Relaxed structures from a DFT study of these cases:
- Hf in place of one Al atom in the top plane of the Al/Sc-terminated Al3Sc(111) surface
- Hf in place of one Al atom 2.5 Å below the Al/Sc-terminated Al3Sc(111) surface
- Hf in place of one Al atom 4.9 Å below the Al/Sc-terminated Al3Sc(111) surface

They can include metastable forms, forms that only their symmetry keeps from distorting, and reference structures, such as a clean host or a free molecule. Many lattices were held, and may come from another functional. Learned potentials proposed many of the starting structures, and made any amorphous part.

A slab (53 Al, 1 Hf and 18 Sc atoms), relaxed in rev-vdW-DF2 with the first 24 atoms held:
72
Lattice="10.0212 0 0 -5.0106 8.6786 0 0 0 25.3" pbc="T T F"
Sc 3.34 0 5.5
Al 8.351 0 5.5
Al 0.835 1.446 5.5
Al 5.846 1.446 5.5
Sc -1.67 2.893 5.5
Al 3.34 2.893 5.5
Al 0.835 4.339 5.5
Al 5.846 4.339 5.5
Al -1.67 5.786 5.5
Sc 3.34 5.786 5.5
Al -4.176 7.232 5.5
Al 0.835 7.232 5.5
Al 1.67 0 7.862
Sc 6.681 0 7.862
Al -0.835 1.446 7.862
Al 4.176 1.446 7.862
Sc 1.67 2.893 7.862
Al 6.681 2.893 7.862
Al -0.835 4.339 7.862
Al 4.175 4.339 7.862
Sc -3.34 5.786 7.862
Al 1.67 5.786 7.862
Al -0.835 7.232 7.862
Al 4.175 7.232 7.862
Sc -0.002 0.004 10.242
Al 5.017 0.003 10.242
Al 7.517 1.448 10.242
Al 2.503 1.451 10.239
Al 0.004 2.895 10.239
Sc 5.015 2.893 10.242
Al -2.506 4.344 10.239
Al 2.503 4.338 10.237
Sc 0.003 5.791 10.239
Al 5.016 5.786 10.239
Al -2.505 7.23 10.237
Al 2.505 7.239 10.241
Sc 3.337 0.001 12.615
Al 8.353 0.01 12.617
Al 0.83 1.44 12.612
Al 5.852 1.453 12.617
Sc -1.662 2.908 12.625
Al 3.336 2.891 12.603
Al 0.839 4.343 12.605
Al 5.842 4.332 12.613
Al -1.67 5.791 12.605
Sc 3.342 5.784 12.614
Al 0.838 7.239 12.606
Al 5.845 7.227 12.604
Sc 1.664 2.892 14.941
Sc -3.339 5.781 14.941
Al 4.159 1.431 15.002
Al 9.148 1.476 15.049
Al 6.724 2.875 15.049
Al -0.845 4.324 15.025
Al 4.165 4.349 14.999
Al 1.703 5.778 15.017
Al 4.17 7.21 15.002
Al -0.859 7.257 15.018
Al -3.328 8.676 14.999
Sc 1.664 8.669 14.959
Sc 4.996 2.905 17.305
Sc 0.006 5.799 17.309
Sc -4.994 8.673 17.306
Al 2.51 1.427 17.434
Al 4.991 5.78 17.435
Al 4.939 0.022 17.478
Al 0.041 2.897 17.513
Al -2.523 4.378 17.513
Al 2.495 4.369 17.507
Al -2.476 7.24 17.508
Al 2.559 7.181 17.478
Hf 7.512 1.441 17.597

A slab (53 Al, 1 Hf and 18 Sc atoms), relaxed in rev-vdW-DF2 with the first 24 atoms held:
72
Lattice="10.0212 0 0 -5.0106 8.6786 0 0 0 25.3" pbc="T T F"
Sc 3.34 0 5.5
Al 8.351 0 5.5
Al 0.835 1.446 5.5
Al 5.846 1.446 5.5
Sc -1.67 2.893 5.5
Al 3.34 2.893 5.5
Al 0.835 4.339 5.5
Al 5.846 4.339 5.5
Al -1.67 5.786 5.5
Sc 3.34 5.786 5.5
Al -4.176 7.232 5.5
Al 0.835 7.232 5.5
Al 1.67 0 7.862
Sc 6.681 0 7.862
Al -0.835 1.446 7.862
Al 4.176 1.446 7.862
Sc 1.67 2.893 7.862
Al 6.681 2.893 7.862
Al -0.835 4.339 7.862
Al 4.175 4.339 7.862
Sc -3.34 5.786 7.862
Al 1.67 5.786 7.862
Al -0.835 7.232 7.862
Al 4.175 7.232 7.862
Sc 0.003 0.004 10.243
Al 5.014 0.001 10.241
Al 7.514 1.443 10.228
Al 2.507 1.452 10.235
Al 0.012 2.902 10.239
Sc 5.013 2.897 10.243
Al 2.504 4.342 10.242
Al -2.503 4.354 10.238
Sc 0.004 5.793 10.245
Al 5.014 5.791 10.235
Al -2.503 7.232 10.243
Al 2.503 7.236 10.24
Sc 3.337 0.009 12.624
Al 5.839 1.435 12.616
Al 0.836 1.454 12.613
Al 3.339 2.899 12.599
Sc 8.333 2.862 12.576
Al 5.85 4.345 12.613
Sc 3.348 5.788 12.624
Al -4.171 7.234 12.6
Al 0.829 7.224 12.639
Al 3.333 8.668 12.616
Al 0.811 4.346 12.654
Al -1.654 5.769 12.654
Al 1.71 0.005 15.026
Sc 6.688 0.016 14.977
Al -0.815 1.445 14.989
Al 4.182 1.418 15.025
Sc 1.731 2.867 14.965
Al 6.668 2.911 14.988
Al 4.158 4.377 15.026
Sc 6.626 5.827 14.965
Al 4.146 7.225 15.025
Hf -0.851 4.314 15.129
Al 1.688 5.785 15.075
Al -0.847 7.249 15.075
Sc 0.024 0.005 17.305
Sc 5.001 2.918 17.304
Al 4.978 0.056 17.52
Al 2.523 1.445 17.52
Al 7.562 1.53 17.501
Al 0.035 2.874 17.525
Al 7.481 4.361 17.525
Al 4.998 5.802 17.52
Sc 0.038 5.854 17.478
Al 2.568 7.234 17.52
Al 2.519 4.376 17.558
Al -2.483 7.263 17.559

A slab (53 Al, 1 Hf and 18 Sc atoms), relaxed in rev-vdW-DF2 with the first 24 atoms held:
72
Lattice="10.0212 0 0 -5.0106 8.6786 0 0 0 25.3" pbc="T T F"
Sc 3.34 0 5.5
Al 8.351 0 5.5
Al 0.835 1.446 5.5
Al 5.846 1.446 5.5
Sc -1.67 2.893 5.5
Al 3.34 2.893 5.5
Al 0.835 4.339 5.5
Al 5.846 4.339 5.5
Al -1.67 5.786 5.5
Sc 3.34 5.786 5.5
Al -4.176 7.232 5.5
Al 0.835 7.232 5.5
Al 1.67 0 7.862
Sc 6.681 0 7.862
Al -0.835 1.446 7.862
Al 4.176 1.446 7.862
Sc 1.67 2.893 7.862
Al 6.681 2.893 7.862
Al -0.835 4.339 7.862
Al 4.175 4.339 7.862
Sc -3.34 5.786 7.862
Al 1.67 5.786 7.862
Al -0.835 7.232 7.862
Al 4.175 7.232 7.862
Sc 10.011 0.004 10.246
Al 7.514 1.445 10.245
Sc 4.985 2.848 10.204
Al 0.001 2.893 10.236
Al 2.505 4.336 10.245
Sc 0.008 5.779 10.246
Al 2.505 7.233 10.236
Al 2.484 1.444 10.253
Al 7.497 4.336 10.274
Al 5.017 5.768 10.274
Al -2.517 7.211 10.262
Al 0.008 8.659 10.253
Sc 3.342 0.004 12.635
Al 0.844 1.417 12.634
Al 5.855 1.428 12.61
Sc -1.609 2.847 12.642
Al 3.319 2.892 12.61
Al 0.828 4.336 12.627
Sc 3.27 5.816 12.642
Al 0.805 7.225 12.634
Al 3.341 8.671 12.627
Hf 5.837 4.325 12.691
Al -1.688 5.777 12.656
Al 5.847 7.213 12.656
Al 1.698 0.022 15.036
Al 4.17 1.439 15.042
Sc 1.658 2.892 14.978
Al -0.831 7.267 15.035
Sc 1.674 8.668 14.978
Al 9.173 1.464 15.058
Al 6.733 2.893 15.069
Al -0.849 4.304 15.054
Al 4.149 4.384 15.069
Sc -3.316 5.829 15.119
Al 1.691 5.784 15.058
Al 4.151 7.203 15.054
Sc 5.005 2.885 17.347
Sc -0.014 5.781 17.322
Sc 5.012 8.665 17.322
Al 2.501 1.423 17.542
Al -0.016 2.885 17.535
Al 2.505 7.216 17.535
Al -0.02 8.665 17.541
Al 7.524 1.456 17.571
Al -2.481 4.3 17.565
Al 2.508 4.352 17.571
Al 4.962 5.788 17.565
Al -2.489 7.262 17.614
